Relaxed structures: I-42d CuAlS2(103) on I-42d CuInS2(103)

1 cell of CuAlS2(103) on 1 of CuInS2(103), with [010] along [010]; the film is strained by +4.8% and +4.2% in the plane and −3.5% along its normal. The learned potential PET-MAD placed the film on the substrate, for up to three pairs of terminations. DFT then relaxed up to 6 Å on each side of the interface, with the rest of the substrate held and the rest of the film rigid, and the same atoms of each slab alone.

The interface (14 Al, 30 Cu, 16 In and 60 S atoms), relaxed in r2SCAN+rVV10:
120
Lattice="5.4971 0 0 -2.7485 9.9401 0 0 0 57.6" pbc="T T F"
S 1.615 1.602 6.945
S -1.238 7.577 7.759
In -2.329 9.812 7.895
S 4.051 3.594 8.647
In 3.095 5.795 8.875
Cu 2.523 1.773 8.971
S 1.226 9.82 9.449
Cu -0.121 7.92 9.741
S 1.232 6.123 10.401
In -0.005 3.933 10.601
S 1.545 2.067 11.038
In -0.043 0.182 11.411
S -1.378 8.098 11.688
Cu 2.752 6.288 12.138
S 3.963 4.375 12.559
Cu 2.748 2.46 12.942
S 4.123 0.678 13.415
In 0 8.57 13.71
S 1.534 6.655 14.093
In 0 4.74 14.477
S 1.374 2.693 14.772
Cu 0 0.91 15.245
S -1.534 8.935 15.628
Cu 2.748 7.02 16.012
S -1.374 5.238 16.485
In 2.748 3.19 16.78
S 4.282 1.275 17.163
In 0 9.3 17.547
S 1.374 7.253 17.842
Cu 0 5.47 18.315
S 1.215 3.555 18.698
Cu 0 1.64 19.082
S -1.374 9.798 19.555
In 2.748 7.75 19.849
S -1.215 5.835 20.233
In 2.748 3.92 20.617
S 4.123 1.873 20.912
Cu 2.748 0.09 21.384
S 1.215 8.115 21.768
Cu 0 6.2 22.152
S 1.374 4.418 22.625
In 0 2.37 22.919
S 1.534 0.455 23.303
In 2.749 8.48 23.687
S -1.374 6.433 23.982
Cu 2.748 4.65 24.454
S 3.963 2.735 24.838
Cu 2.748 0.82 25.222
S 1.374 8.978 25.695
In 0.015 6.92 25.977
S 1.546 5.008 26.387
In 0.011 3.094 26.743
S 1.368 1.038 27.052
Cu 2.754 9.184 27.524
S -1.531 7.261 27.883
Cu 2.758 5.354 28.324
S 4.15 3.575 28.758
In 2.763 1.54 29.04
S 1.512 9.54 29.424
In -0.01 7.616 29.806
S 1.406 5.603 30.187
Cu 0 3.808 30.629
S 1.265 1.9 30.992
Cu 2.736 9.933 31.347
S -1.538 7.987 31.722
Al 2.696 6.098 31.985
S 3.978 4.228 32.347
Al 2.665 2.374 32.707
S 3.978 0.51 33.04
Cu -0.028 8.509 33.423
S 1.298 6.596 33.716
Cu -0.026 4.702 34.093
S 1.251 2.769 34.438
Al -0.085 0.919 34.757
S -1.557 8.986 35.132
Al 2.659 7.107 35.468
S 3.986 5.256 35.819
Cu 2.718 3.313 36.189
S 4.05 1.411 36.512
Cu -0.039 9.469 36.856
S 1.237 7.539 37.188
Al -0.075 5.661 37.532
S 1.188 3.763 37.903
Al -0.075 1.864 38.268
S -1.51 9.926 38.61
Cu 2.701 7.978 38.963
S -1.44 6.073 39.301
Cu 2.709 4.174 39.644
S 3.986 2.216 39.994
Al 2.674 0.338 40.338
S 1.188 8.38 40.709
Al -0.075 6.481 41.074
S 1.239 4.603 41.416
Cu -0.047 2.655 41.769
S 1.309 0.75 42.107
Cu 2.709 8.791 42.45
S -1.511 6.832 42.801
Al 2.674 4.955 43.144
S 3.936 3.057 43.515
Al 2.673 1.157 43.88
S 1.239 9.219 44.222
Cu -0.047 7.271 44.575
S 1.309 5.367 44.913
Cu -0.039 3.467 45.256
S 1.237 1.509 45.607
Al 2.648 9.597 45.935
S -1.549 7.74 46.299
Al 2.648 5.865 46.691
S 4.017 4.027 46.989
Cu 2.744 2.088 47.392
S 4.053 0.14 47.734
Cu -0.249 8.194 48.193
S 1.237 6.293 48.414
Al -0.161 4.47 48.825
Al 0.341 0.354 49.085
S 1.101 2.484 49.071
Cu 3.142 6.66 49.677
Cu 2.779 3.488 49.945
S -1.425 8.682 50.091
S -1.292 4.899 50.655

The strained slab of I-42d CuAlS2(103) alone (14 Al, 14 Cu and 28 S atoms), relaxed in r2SCAN+rVV10:
56
Lattice="5.4971 0 0 -2.7485 9.9401 0 0 0 33.6" pbc="T T F"
S -1.332 7.788 7.038
S 3.982 4.244 8.044
Al 3.151 6.334 8.197
S 3.908 0.618 8.913
Cu -0.904 8.455 9.034
Al 3.031 2.607 9.161
S 1.358 6.572 9.539
Cu -0.127 4.774 9.855
S 1.13 2.823 10.289
Al -0.144 0.878 10.582
S -1.582 8.994 11.05
Al 2.612 7.097 11.321
S 3.985 5.269 11.703
Cu 2.678 3.296 11.965
S 4.055 1.418 12.395
Cu -0.036 9.476 12.748
S 1.237 7.539 13.078
Al -0.075 5.661 13.421
S 1.188 3.763 13.792
Al -0.075 1.864 14.157
S -1.51 9.926 14.499
Cu 2.701 7.978 14.852
S -1.44 6.073 15.191
Cu 2.709 4.174 15.534
S 3.986 2.216 15.884
Al 2.674 0.338 16.227
S 1.188 8.38 16.598
Al -0.075 6.481 16.963
S 1.239 4.603 17.305
Cu -0.047 2.655 17.658
S 1.309 0.75 17.997
Cu 2.709 8.791 18.34
S -1.511 6.832 18.69
Al 2.674 4.955 19.033
S 3.936 3.057 19.404
Al 2.673 1.157 19.769
S 1.239 9.219 20.111
Cu -0.047 7.271 20.464
S 1.309 5.367 20.803
Cu -0.039 3.467 21.146
S 1.237 1.509 21.496
Al 2.648 9.597 21.825
S -1.549 7.74 22.188
Al 2.648 5.865 22.581
S 4.017 4.027 22.878
Cu 2.744 2.088 23.281
S 4.053 0.14 23.624
Cu -0.249 8.194 24.083
S 1.237 6.293 24.304
Al -0.161 4.47 24.714
Al 0.341 0.354 24.974
S 1.101 2.484 24.96
Cu 3.142 6.66 25.567
Cu 2.779 3.488 25.834
S -1.425 8.682 25.981
S -1.292 4.899 26.544

The interface (14 Al, 30 Cu, 16 In and 60 S atoms), relaxed in r2SCAN+rVV10:
120
Lattice="5.4971 0 0 -2.7485 9.9401 0 0 0 57.6" pbc="T T F"
S 1.48 9.697 6.757
Cu 2.813 1.105 7.542
S 1.555 6.146 7.531
Cu 0.409 8.055 7.878
In 0.388 4.387 8.559
S 1.416 2.138 8.759
In 5.398 0.118 8.854
S -1.375 8.059 9.26
Cu 2.554 6.288 9.567
S 3.955 4.421 10.099
Cu 2.846 2.458 10.563
S 4.157 0.634 10.983
In -0.02 8.569 11.266
S 1.538 6.65 11.633
In 0 4.74 12.049
S 1.374 2.693 12.343
Cu 0 0.91 12.816
S -1.534 8.935 13.2
Cu 2.748 7.02 13.584
S -1.374 5.238 14.057
In 2.748 3.19 14.351
S 4.282 1.275 14.735
In 0 9.3 15.119
S 1.374 7.253 15.413
Cu 0 5.47 15.886
S 1.215 3.555 16.27
Cu 0 1.64 16.654
S -1.374 9.798 17.126
In 2.748 7.75 17.421
S -1.215 5.835 17.805
In 2.748 3.92 18.189
S 4.123 1.873 18.483
Cu 2.748 0.09 18.956
S 1.215 8.115 19.34
Cu 0 6.2 19.723
S 1.374 4.418 20.196
In 0 2.37 20.491
S 1.534 0.455 20.875
In 2.749 8.48 21.258
S -1.374 6.433 21.553
Cu 2.748 4.65 22.026
S 3.963 2.735 22.41
Cu 2.748 0.82 22.793
S 1.374 8.978 23.266
In 0 6.93 23.561
S 1.534 5.015 23.945
In 0 3.1 24.328
S 1.374 1.053 24.623
Cu 2.748 9.21 25.096
S -1.536 7.287 25.477
Cu 2.748 5.373 25.865
S 4.122 3.585 26.334
In 2.763 1.53 26.619
S 1.545 9.558 27.029
In 0.008 7.643 27.383
S 1.365 5.587 27.691
Cu 0.006 3.789 28.163
S 1.217 1.87 28.525
Cu 2.755 9.901 28.967
S -1.348 8.124 29.399
In 2.762 6.09 29.677
S 4.259 4.152 30.062
In 2.737 2.23 30.447
S 4.152 0.218 30.829
Cu 0.002 8.362 31.27
S 1.263 6.451 31.628
Cu -0.018 4.546 31.985
S 1.207 2.601 32.363
Al -0.056 0.71 32.627
S -1.522 8.78 32.986
Al 2.663 6.924 33.344
S 3.975 5.062 33.682
Cu 2.714 3.123 34.066
S 4.045 1.21 34.356
Cu -0.026 9.258 34.731
S 1.246 7.322 35.071
Al -0.087 5.473 35.399
S 1.186 3.598 35.775
Al -0.093 1.716 36.116
S -1.511 9.807 36.458
Cu 2.696 7.891 36.808
S -1.445 5.986 37.146
Cu 2.704 4.087 37.489
S 3.981 2.128 37.84
Al 2.668 0.251 38.183
S 1.182 8.293 38.554
Al -0.08 6.393 38.919
S 1.234 4.515 39.261
Cu -0.053 2.567 39.614
S 1.303 0.663 39.952
Cu 2.704 8.704 40.295
S -1.516 6.745 40.646
Al 2.668 4.867 40.989
S 3.931 2.969 41.36
Al 2.668 1.07 41.725
S 1.234 9.132 42.067
Cu -0.053 7.184 42.42
S 1.303 5.279 42.758
Cu -0.045 3.38 43.101
S 1.232 1.422 43.452
Al 2.668 9.484 43.795
S -1.566 7.586 44.166
Al 2.668 5.687 44.531
S 3.982 3.809 44.873
Cu 2.696 1.861 45.226
S 4.063 0.012 45.562
Cu -0.03 8.084 46.026
S 1.218 6.085 46.243
Al -0.127 4.235 46.605
S 1.205 2.381 46.938
Al -0.106 0.542 47.374
S -1.627 8.515 47.662
Cu 2.585 6.514 48.086
S 4.084 4.732 48.392
Al 0.296 8.755 48.744
Cu 2.162 3.126 48.85
S 3.929 0.796 49.024
Al 0.394 5.013 49.745
S 1.215 7.105 49.884
S 1.374 3.51 50.843

The strained slab of I-42d CuAlS2(103) alone (14 Al, 14 Cu and 28 S atoms), relaxed in r2SCAN+rVV10:
56
Lattice="5.4971 0 0 -2.7485 9.9401 0 0 0 33.6" pbc="T T F"
S 1.46 6.425 7.063
S 1.344 2.655 7.63
Cu 0.028 7.853 7.75
Cu 0.392 4.674 8.036
Al 0.361 1.042 8.641
S -1.653 8.839 8.626
Al 2.577 6.857 8.901
S 3.989 5.047 9.31
Cu 2.487 3.176 9.54
S 4.075 1.247 9.985
Cu -0.014 9.217 10.292
S 1.268 7.299 10.739
Al -0.107 5.47 11.044
S 1.187 3.595 11.443
Al -0.098 1.728 11.802
S -1.488 9.819 12.106
Cu 2.696 7.891 12.481
S -1.445 5.986 12.82
Cu 2.704 4.087 13.163
S 3.981 2.128 13.513
Al 2.668 0.251 13.856
S 1.182 8.293 14.227
Al -0.08 6.393 14.592
S 1.234 4.515 14.935
Cu -0.053 2.567 15.287
S 1.303 0.663 15.626
Cu 2.704 8.704 15.969
S -1.516 6.745 16.319
Al 2.668 4.867 16.662
S 3.931 2.969 17.034
Al 2.668 1.07 17.398
S 1.234 9.132 17.741
Cu -0.053 7.184 18.093
S 1.303 5.279 18.432
Cu -0.045 3.38 18.775
S 1.232 1.422 19.125
Al 2.668 9.484 19.468
S -1.566 7.586 19.84
Al 2.668 5.687 20.204
S 3.982 3.809 20.547
Cu 2.696 1.861 20.899
S 4.063 0.012 21.236
Cu -0.03 8.084 21.7
S 1.218 6.085 21.917
Al -0.127 4.235 22.279
S 1.205 2.381 22.611
Al -0.106 0.542 23.048
S -1.627 8.515 23.335
Cu 2.585 6.514 23.759
S 4.084 4.732 24.066
Al 0.296 8.755 24.417
Cu 2.162 3.126 24.523
S 3.929 0.796 24.698
Al 0.394 5.013 25.418
S 1.215 7.105 25.558
S 1.374 3.51 26.516

The interface (14 Al, 30 Cu, 16 In and 60 S atoms), relaxed in r2SCAN+rVV10:
120
Lattice="5.4971 0 0 -2.7485 9.9401 0 0 0 57.6" pbc="T T F"
S 1.48 9.697 6.893
Cu 2.813 1.105 7.678
S 1.555 6.146 7.667
Cu 0.409 8.055 8.014
In 0.388 4.387 8.695
S 1.416 2.138 8.894
In 5.398 0.118 8.99
S -1.375 8.059 9.396
Cu 2.554 6.288 9.702
S 3.955 4.421 10.234
Cu 2.846 2.458 10.699
S 4.157 0.634 11.119
In -0.02 8.569 11.401
S 1.538 6.65 11.769
In 0 4.74 12.184
S 1.374 2.693 12.479
Cu 0 0.91 12.952
S -1.534 8.935 13.335
Cu 2.748 7.02 13.719
S -1.374 5.238 14.192
In 2.748 3.19 14.487
S 4.282 1.275 14.87
In 0 9.3 15.254
S 1.374 7.253 15.549
Cu 0 5.47 16.022
S 1.215 3.555 16.405
Cu 0 1.64 16.789
S -1.374 9.798 17.262
In 2.748 7.75 17.556
S -1.215 5.835 17.94
In 2.748 3.92 18.324
S 4.123 1.873 18.619
Cu 2.748 0.09 19.091
S 1.215 8.115 19.475
Cu 0 6.2 19.859
S 1.374 4.418 20.332
In 0 2.37 20.626
S 1.534 0.455 21.01
In 2.749 8.48 21.394
S -1.374 6.433 21.689
Cu 2.748 4.65 22.161
S 3.963 2.735 22.545
Cu 2.748 0.82 22.929
S 1.374 8.978 23.402
In 0 6.93 23.696
S 1.534 5.015 24.08
In 0 3.1 24.464
S 1.374 1.053 24.758
Cu 2.748 9.21 25.231
S -1.539 7.292 25.601
Cu 2.763 5.375 25.986
S 4.127 3.59 26.48
In 2.776 1.523 26.745
S 1.537 9.55 27.161
In -0.046 7.657 27.551
S 1.369 5.607 27.792
Cu 0.035 3.818 28.289
S 1.227 1.897 28.659
Cu -2.715 9.888 29.086
S -1.333 8.143 29.575
In 2.679 6.225 29.799
S 4.213 4.186 30.177
In 2.75 2.136 30.576
S 4.192 0.228 30.939
S 1.236 6.44 31.751
Al -0.027 4.647 32.05
S 1.163 2.694 32.492
Al -0.132 0.725 32.777
S -1.507 8.921 33.066
Cu 2.702 7.019 33.458
S 4.053 5.068 33.773
Cu 2.735 3.191 34.193
S 3.975 1.231 34.495
Al -0.137 9.318 34.797
S 1.171 7.46 35.191
Al -0.097 5.589 35.547
S 1.227 3.728 35.901
Cu -0.056 1.769 36.259
S -1.453 9.815 36.591
Cu 2.682 7.934 36.92
S -1.522 6 37.275
Al 2.663 4.122 37.619
S 3.925 2.224 37.99
Al 2.662 0.324 38.355
S 1.228 8.387 38.697
Cu -0.058 6.439 39.05
S 1.298 4.534 39.388
Cu -0.05 2.635 39.731
S 1.226 0.676 40.082
Al 2.663 8.739 40.425
S -1.572 6.841 40.796
Al 2.662 4.941 41.161
S 3.977 3.063 41.503
Cu 2.69 1.115 41.856
S 1.298 9.151 42.194
Cu -0.05 7.251 42.537
S 1.226 5.293 42.888
Al -0.086 3.415 43.231
S 1.177 1.517 43.602
Al 2.662 9.558 43.967
S -1.52 7.68 44.309
Cu 2.69 5.732 44.662
S 4.046 3.827 45.001
Cu 2.698 1.928 45.343
S 1.226 9.91 45.694
Al -0.111 8.057 46.022
S 1.189 6.2 46.386
Al -0.111 4.325 46.778
S 1.258 2.488 47.076
Cu -0.015 0.548 47.478
S -1.455 8.54 47.821
Cu 2.488 6.655 48.28
S 3.974 4.754 48.501
Al 2.577 2.931 48.912
S 3.839 0.945 49.158
Al 0.33 8.755 49.172
Cu 0.382 5.121 49.764
Cu 0.019 1.948 50.032
S 1.313 7.143 50.178
S 1.446 3.359 50.742
